Relaxed structures: P63mc BeO(10-10) on Pna21 ZnGeN2(100)

6 cells of BeO(10-10) on 2 of ZnGeN2(100), with [1-210] along [001]; the film is strained by −2.0% and −3.6% in the plane and +1.3% along its normal. The learned potential PET-MAD placed the film on the substrate, for up to three pairs of terminations. DFT then relaxed up to 6 Å on each side of the interface, with the rest of the substrate held and the rest of the film rigid, and the same atoms of each slab alone.

The interface (84 Be, 28 Ge, 56 N, 84 O and 28 Zn atoms), relaxed in r2SCAN+rVV10:
280
Lattice="5.1819 0 0 0 12.8396 0 0 0 48" pbc="T T F"
N 0.556 5.563 6.921
N 0.556 11.983 6.921
N 0.737 2.501 7.177
Zn 2.41 5.635 7.211
N 0.737 8.921 7.177
Zn 2.41 12.055 7.211
Ge 2.469 2.46 7.414
Ge 2.469 8.879 7.414
Zn 0.003 0.76 7.815
N 3.352 3.975 7.764
Ge 0.045 4.108 7.8
Zn 0.003 7.179 7.815
N 3.352 10.395 7.764
Ge 0.045 10.528 7.8
N 3.174 0.903 8.012
N 3.174 7.323 8.012
N 0.545 4.095 9.655
N 0.545 10.515 9.655
N 0.734 0.711 9.847
Ge 2.581 0.788 9.83
Zn 2.57 4.026 9.797
N 0.734 7.131 9.847
Ge 2.581 7.208 9.83
Zn 2.57 10.446 9.797
Zn 0.009 2.415 10.636
Ge 0.023 5.604 10.602
N 3.335 5.7 10.558
Zn 0.009 8.835 10.636
Ge 0.023 12.024 10.602
N 3.335 12.12 10.558
N 3.155 2.316 10.72
N 3.155 8.735 10.72
N 0.561 5.519 12.386
N 0.561 11.939 12.386
Ge 2.591 2.406 12.498
Zn 2.595 5.623 12.463
Ge 2.591 8.826 12.498
Zn 2.595 12.043 12.463
N 0.731 2.501 12.556
N 0.731 8.921 12.556
N 3.322 3.919 13.276
Ge 0 4.014 13.334
N 3.322 10.339 13.276
Ge 0 10.434 13.334
Zn 0.004 0.797 13.369
N 3.152 0.901 13.446
Zn 0.004 7.217 13.369
N 3.152 7.321 13.446
N 0.561 4.111 15.105
N 0.561 10.53 15.105
Ge 2.591 0.804 15.217
Zn 2.595 4.007 15.183
Ge 2.591 7.224 15.217
Zn 2.595 10.427 15.183
N 0.731 0.709 15.275
N 0.731 7.129 15.275
N 3.322 5.711 15.996
N 3.322 12.131 15.996
Zn 0.004 2.413 16.088
Ge 0 5.616 16.054
Zn 0.004 8.833 16.088
Ge 0 12.036 16.054
N 3.152 2.309 16.166
N 3.152 8.729 16.166
N 0.561 5.519 17.825
N 0.561 11.939 17.825
Ge 2.591 2.406 17.937
Zn 2.595 5.623 17.902
Ge 2.591 8.826 17.937
Zn 2.595 12.043 17.902
N 0.731 2.501 17.995
N 0.731 8.921 17.995
N 3.322 3.919 18.715
N 3.322 10.339 18.715
Zn 0.004 0.797 18.808
Ge 0 4.014 18.773
Zn 0.004 7.217 18.808
Ge 0 10.434 18.773
N 3.152 0.901 18.886
N 3.152 7.321 18.886
N 0.56 10.524 20.547
Zn 2.602 3.996 20.609
N 0.568 4.112 20.555
N 0.73 0.706 20.695
Ge 2.592 0.767 20.651
N 0.741 7.132 20.735
Ge 2.606 7.254 20.665
Zn 2.604 10.431 20.681
N 3.341 5.721 21.312
Ge 5.162 12.054 21.433
N 3.14 2.275 21.513
Zn 5.164 2.411 21.51
Ge 5.17 5.608 21.505
Zn 5.168 8.811 21.472
N 3.311 12.125 21.519
N 3.145 8.742 21.689
Zn 2.574 5.593 23.203
N 0.579 11.952 23.231
Ge 2.636 2.435 23.304
N 0.589 5.539 23.315
N 0.771 2.442 23.438
Ge 2.614 8.683 23.528
N 0.742 8.928 23.46
N 3.443 3.982 23.672
Zn 2.576 12.216 23.723
Ge 5.042 10.428 23.878
Zn 5.046 0.759 24.118
Ge 5.145 3.96 24.078
Zn 5.074 7.26 24.15
N 3.123 7.092 24.255
N 3.293 10.303 24.314
N 3.165 1.148 24.453
O 0.239 3.711 26.013
Be 2.895 6.69 25.975
Be 2.904 2.002 26.062
O 0.258 12.254 26.129
O 2.841 3.578 26.222
O 0.258 7.953 26.209
Be 2.926 10.637 26.192
O 2.857 12.17 26.282
O 2.852 8.134 26.425
Be 0.279 2.192 26.457
Be 0.278 6.482 26.539
Be 0.285 10.817 26.59
O 1.568 1.536 26.94
Be 1.628 4.237 26.857
Be 4.058 4.232 26.881
O 1.611 5.854 26.88
O 4.123 5.853 26.897
Be 1.587 12.76 26.916
Be 4.127 12.762 26.938
O 4.183 1.545 26.997
Be 1.543 8.537 27.009
Be 4.166 8.534 27.026
O 1.57 10.144 27
O 4.199 10.141 27.065
Be 1.582 2.096 28.536
O 1.542 3.714 28.485
O 4.161 3.717 28.496
Be 1.591 6.373 28.54
Be 4.131 6.37 28.546
O 1.553 12.276 28.545
Be 4.145 2.099 28.554
O 1.542 7.983 28.578
O 4.172 7.978 28.585
Be 1.588 10.669 28.592
Be 4.149 10.67 28.612
O 4.163 12.276 28.555
O 0.275 1.585 29.347
O 2.859 1.579 29.35
Be 0.265 4.226 29.316
Be 2.852 4.214 29.31
O 0.27 5.844 29.322
O 2.857 5.837 29.345
Be 2.857 8.498 29.344
Be 0.269 12.802 29.345
Be 2.858 12.793 29.336
Be 0.268 8.505 29.369
O 0.279 10.134 29.371
O 2.863 10.126 29.373
Be 0.268 2.095 30.91
Be 2.859 2.095 30.91
O 0.268 3.711 30.893
O 2.859 3.711 30.893
Be 0.268 6.375 30.91
Be 2.859 6.375 30.91
O 0.268 7.991 30.893
O 2.859 7.991 30.893
Be 0.268 10.654 30.91
Be 2.859 10.654 30.91
O 0.268 12.271 30.893
O 2.859 12.271 30.893
O 1.564 1.57 31.718
O 4.155 1.57 31.718
Be 1.564 4.234 31.701
Be 4.155 4.234 31.701
O 1.564 5.85 31.718
O 4.155 5.85 31.718
Be 1.564 8.514 31.701
Be 4.155 8.514 31.701
O 1.564 10.13 31.718
O 4.155 10.13 31.718
Be 1.564 12.794 31.701
Be 4.155 12.794 31.701
Be 1.564 2.095 33.268
Be 4.155 2.095 33.268
O 1.564 3.711 33.252
O 4.155 3.711 33.252
Be 1.564 6.375 33.268
Be 4.155 6.375 33.268
O 1.564 7.991 33.252
O 4.155 7.991 33.252
Be 1.564 10.654 33.268
Be 4.155 10.654 33.268
O 1.564 12.271 33.252
O 4.155 12.271 33.252
O 0.268 1.57 34.076
O 2.859 1.57 34.076
Be 0.268 4.234 34.06
Be 2.859 4.234 34.06
O 0.268 5.85 34.076
O 2.859 5.85 34.076
Be 0.268 8.514 34.06
Be 2.859 8.514 34.06
O 0.268 10.13 34.076
O 2.859 10.13 34.076
Be 0.268 12.794 34.06
Be 2.859 12.794 34.06
Be 0.268 2.095 35.627
Be 2.859 2.095 35.627
O 0.268 3.711 35.61
O 2.859 3.711 35.61
Be 0.268 6.375 35.627
Be 2.859 6.375 35.627
O 0.268 7.991 35.61
O 2.859 7.991 35.61
Be 0.268 10.654 35.627
Be 2.859 10.654 35.627
O 0.268 12.271 35.61
O 2.859 12.271 35.61
O 1.564 1.57 36.435
O 4.155 1.57 36.435
Be 1.564 4.234 36.418
Be 4.155 4.234 36.418
O 1.564 5.85 36.435
O 4.155 5.85 36.435
Be 1.564 8.514 36.418
Be 4.155 8.514 36.418
O 1.564 10.13 36.435
O 4.155 10.13 36.435
Be 1.564 12.794 36.418
Be 4.155 12.794 36.418
Be 1.564 2.084 37.993
Be 4.155 2.084 37.993
O 1.564 3.707 37.965
O 4.154 3.707 37.965
Be 1.564 6.364 37.993
Be 4.155 6.364 37.993
O 1.564 7.987 37.965
O 4.154 7.987 37.965
Be 1.564 10.644 37.993
Be 4.155 10.644 37.993
O 1.564 12.267 37.965
O 4.154 12.267 37.965
Be 0.268 4.246 38.728
Be 2.859 4.246 38.728
Be 0.268 8.526 38.728
Be 2.859 8.526 38.728
Be 0.268 12.806 38.728
Be 2.859 12.806 38.728
O 0.268 1.567 38.784
O 2.859 1.567 38.784
O 0.268 5.847 38.784
O 2.859 5.847 38.784
O 0.268 10.127 38.784
O 2.859 10.127 38.784
O 0.267 3.705 40.336
O 2.858 3.705 40.336
O 0.267 7.985 40.336
O 2.858 7.985 40.336
O 0.267 12.265 40.336
O 2.858 12.265 40.336
Be 0.266 2.085 40.435
Be 2.857 2.085 40.435
Be 0.266 6.365 40.435
Be 2.857 6.365 40.435
Be 0.266 10.645 40.435
Be 2.857 10.645 40.435
Be 1.562 0.094 40.867
Be 4.153 0.094 40.867
Be 1.562 4.373 40.867
Be 4.153 4.373 40.867
Be 1.562 8.653 40.867
Be 4.153 8.653 40.867
O 1.561 1.558 41.126
O 4.152 1.558 41.126
O 1.561 5.838 41.126
O 4.152 5.838 41.126
O 1.561 10.118 41.126
O 4.152 10.118 41.126

The strained slab of P63mc BeO(10-10) alone (84 Be and 84 O atoms), relaxed in r2SCAN+rVV10:
168
Lattice="5.1819 0 0 0 12.8396 0 0 0 28" pbc="T T F"
O 0.256 3.705 6.524
O 2.847 3.706 6.524
O 0.256 7.985 6.524
O 2.847 7.985 6.524
O 0.256 12.265 6.524
O 2.847 12.265 6.524
Be 0.256 2.242 6.772
Be 2.847 2.242 6.772
Be 0.256 6.522 6.772
Be 2.847 6.522 6.772
Be 0.256 10.802 6.772
Be 2.847 10.802 6.772
Be 1.552 4.235 7.209
Be 4.143 4.235 7.209
Be 1.552 8.514 7.209
Be 4.143 8.515 7.209
Be 1.552 12.794 7.209
Be 4.143 12.794 7.209
O 1.552 1.579 7.309
O 4.143 1.579 7.309
O 1.552 5.859 7.309
O 4.143 5.859 7.309
O 1.552 10.139 7.309
O 4.143 10.139 7.309
Be 1.552 2.112 8.923
Be 4.143 2.112 8.923
O 1.552 3.717 8.872
O 4.143 3.716 8.872
Be 1.552 6.392 8.923
Be 4.143 6.392 8.923
O 1.552 7.997 8.873
O 4.143 7.996 8.872
Be 1.552 10.672 8.923
Be 4.143 10.672 8.923
O 1.553 12.277 8.872
O 4.143 12.276 8.872
O 0.257 1.576 9.693
O 2.848 1.577 9.693
Be 0.257 4.229 9.664
Be 2.848 4.229 9.665
O 0.257 5.856 9.693
O 2.848 5.857 9.693
Be 0.257 8.509 9.664
Be 2.848 8.509 9.665
O 0.257 10.136 9.693
O 2.848 10.137 9.693
Be 0.257 12.789 9.664
Be 2.848 12.789 9.665
Be 0.257 2.101 11.246
Be 2.848 2.101 11.246
O 0.257 3.717 11.23
O 2.848 3.717 11.23
Be 0.257 6.381 11.246
Be 2.848 6.381 11.246
O 0.257 7.997 11.23
O 2.848 7.997 11.23
Be 0.257 10.661 11.246
Be 2.848 10.661 11.246
O 0.257 12.277 11.23
O 2.848 12.277 11.23
Be 1.553 4.241 12.038
Be 4.144 4.241 12.038
Be 1.553 8.521 12.038
Be 4.144 8.521 12.038
Be 1.553 12.8 12.038
Be 4.144 12.8 12.038
O 1.553 1.577 12.054
O 4.144 1.577 12.054
O 1.553 5.856 12.054
O 4.144 5.856 12.054
O 1.553 10.136 12.054
O 4.144 10.136 12.054
Be 1.553 2.101 13.605
Be 4.144 2.101 13.605
O 1.553 3.717 13.588
O 4.144 3.717 13.588
Be 1.553 6.381 13.605
Be 4.144 6.381 13.605
O 1.553 7.997 13.588
O 4.144 7.997 13.588
Be 1.553 10.661 13.605
Be 4.144 10.661 13.605
O 1.553 12.277 13.588
O 4.144 12.277 13.588
O 0.257 1.577 14.413
O 2.848 1.577 14.413
Be 0.257 4.241 14.396
Be 2.848 4.241 14.396
O 0.257 5.856 14.413
O 2.848 5.856 14.413
Be 0.257 8.521 14.396
Be 2.848 8.521 14.396
O 0.257 10.136 14.413
O 2.848 10.136 14.413
Be 0.257 12.8 14.396
Be 2.848 12.8 14.396
O 0.257 3.717 15.947
O 2.848 3.717 15.947
O 0.257 7.997 15.947
O 2.848 7.997 15.947
O 0.257 12.277 15.947
O 2.848 12.277 15.947
Be 0.257 2.101 15.963
Be 2.848 2.101 15.963
Be 0.257 6.381 15.963
Be 2.848 6.381 15.963
Be 0.257 10.661 15.963
Be 2.848 10.661 15.963
O 1.553 1.577 16.771
O 4.144 1.577 16.771
Be 1.553 4.241 16.755
Be 4.144 4.241 16.755
O 1.553 5.856 16.771
O 4.144 5.856 16.771
Be 1.553 8.521 16.755
Be 4.144 8.521 16.755
O 1.553 10.136 16.771
O 4.144 10.136 16.771
Be 1.553 12.8 16.755
Be 4.144 12.8 16.755
Be 1.553 2.09 18.33
Be 4.144 2.09 18.33
O 1.552 3.713 18.302
O 4.143 3.713 18.302
Be 1.553 6.37 18.33
Be 4.144 6.37 18.33
O 1.552 7.993 18.302
O 4.143 7.993 18.302
Be 1.553 10.65 18.33
Be 4.144 10.65 18.33
O 1.552 12.273 18.302
O 4.143 12.273 18.302
O 0.257 1.573 19.121
O 2.848 1.573 19.121
Be 0.257 4.252 19.065
Be 2.848 4.252 19.065
O 0.257 5.853 19.121
O 2.848 5.853 19.121
Be 0.257 8.532 19.065
Be 2.848 8.532 19.065
O 0.257 10.133 19.121
O 2.848 10.133 19.121
Be 0.257 12.812 19.065
Be 2.848 12.812 19.065
O 0.256 3.711 20.673
O 2.847 3.711 20.673
O 0.256 7.991 20.673
O 2.847 7.991 20.673
O 0.256 12.271 20.673
O 2.847 12.271 20.673
Be 0.255 2.091 20.771
Be 2.846 2.091 20.771
Be 0.255 6.371 20.771
Be 2.846 6.371 20.771
Be 0.255 10.651 20.771
Be 2.846 10.651 20.771
Be 1.551 0.1 21.204
Be 4.142 0.1 21.204
Be 1.551 4.38 21.204
Be 4.142 4.38 21.204
Be 1.551 8.66 21.204
Be 4.142 8.66 21.204
O 1.55 1.564 21.462
O 4.141 1.564 21.462
O 1.55 5.844 21.462
O 4.141 5.844 21.462
O 1.55 10.124 21.462
O 4.141 10.124 21.462
